Relaxed crystal structures

TiCrB3 (Cmcm), relaxed in r2SCAN:
{"group": "Cmcm", "cell": {"a": 3.141, "b": 18.205, "c": 2.987}, "sites": [["Ti", "4c", 0, 0.0724, 0.25], ["Cr", "4c", 0, 0.7946, 0.25], ["B", "4c", 0, 0.3791, 0.25], ["B", "4c", 0, 0.4758, 0.25], ["B", "4c", 0, 0.6723, 0.25]]}

HfWB3 (Cmcm), relaxed in r2SCAN:
{"group": "Cmcm", "cell": {"a": 3.342, "b": 19.213, "c": 3.122}, "sites": [["Hf", "4c", 0, 0.0717, 0.25], ["W", "4c", 0, 0.7949, 0.25], ["B", "4c", 0, 0.3807, 0.25], ["B", "4c", 0, 0.4767, 0.25], ["B", "4c", 0, 0.6691, 0.25]]}

VWB3 (Cmcm), relaxed in r2SCAN:
{"group": "Cmcm", "cell": {"a": 3.091, "b": 18.887, "c": 3.029}, "sites": [["V", "4c", 0, 0.0692, 0.25], ["W", "4c", 0, 0.7979, 0.25], ["B", "4c", 0, 0.3869, 0.25], ["B", "4c", 0, 0.4779, 0.25], ["B", "4c", 0, 0.6634, 0.25]]}

TaVB3 (Cmcm), relaxed in r2SCAN:
{"group": "Cmcm", "cell": {"a": 3.174, "b": 19.042, "c": 3.053}, "sites": [["V", "4c", 0, 0.0674, 0.25], ["Ta", "4c", 0, 0.7985, 0.25], ["B", "4c", 0, 0.3881, 0.25], ["B", "4c", 0, 0.478, 0.25], ["B", "4c", 0, 0.6612, 0.25]]}
